Relaxed point defects in CuNi15Th16N32 (I4/m)

Each is one defect in a periodic cell, named by the atoms that it adds and removes. Nearby atoms may have rearranged, and its site needn't be the most stable one. Unless it was free, the lattice is the bulk crystal's, which may come from another functional.

One N vacancy (CuN31Ni15Th16, net moment 0.4 μB), relaxed in r2SCAN:
63
Lattice="5.4585 5.4585 -6.886 5.4585 5.4585 6.886 5.4585 -5.4585 6.886" pbc="T T T"
N 4.235 3.956 -3.45
Ni 5.461 5.462 -3.476
N 6.945 4.223 -3.41
Th 5.462 2.74 -1.715
Th 8.172 5.477 -1.702
Ni 5.453 0.021 0
N 3.995 1.33 0
N 6.904 1.292 0
N 9.759 1.516 0
Ni 8.206 2.741 0
N 6.732 3.99 0
N 9.425 4.223 0
Ni 5.46 5.454 0
N 6.882 6.752 0
N 9.651 6.906 0
Th 2.791 -0.05 1.748
Th 8.181 -0.011 1.709
Th 5.462 2.74 1.715
Th 8.172 5.477 1.702
Th 10.906 8.181 1.704
Th 10.869 2.784 1.771
N 4.2 -1.469 3.371
N 6.96 -1.22 3.435
Ni 5.465 0.013 3.439
N 9.409 1.229 3.44
N 6.678 1.511 3.441
N 12.148 1.498 3.407
Ni 8.176 2.725 3.447
N 6.945 4.223 3.41
Ni 10.924 5.471 3.447
N 9.427 6.703 3.401
N 12.137 6.97 3.445
Ni 13.635 8.184 3.439
Ni 8.185 -2.73 3.465
N 3.969 1.244 3.485
N 4.235 3.956 3.45
N 9.659 3.99 3.515
N 12.418 4.239 3.451
Ni 5.461 5.462 3.476
Th 5.41 -2.675 5.115
Th 8.249 5.408 5.138
Th 8.198 0.007 5.17
Th 5.448 2.723 5.182
Th 10.928 2.719 5.203
Th 13.639 5.447 5.177
Cu 5.467 -5.443 6.886
Ni 8.226 -2.673 6.886
N 6.687 -1.584 6.886
N 9.504 -1.266 6.886
Ni 5.466 -0.031 6.886
N 6.906 1.272 6.886
N 9.618 1.431 6.886
Ni 8.189 2.733 6.886
Ni 13.638 2.728 6.886
N 12.211 4.037 6.886
N 9.537 4.115 6.886
N 14.906 4.112 6.886
N 6.858 4.173 6.886
Th 8.198 0.007 8.602
Th 10.928 2.719 8.569
Ni 8.185 -2.73 10.307
N 9.409 1.229 10.332
N 12.148 1.498 10.365
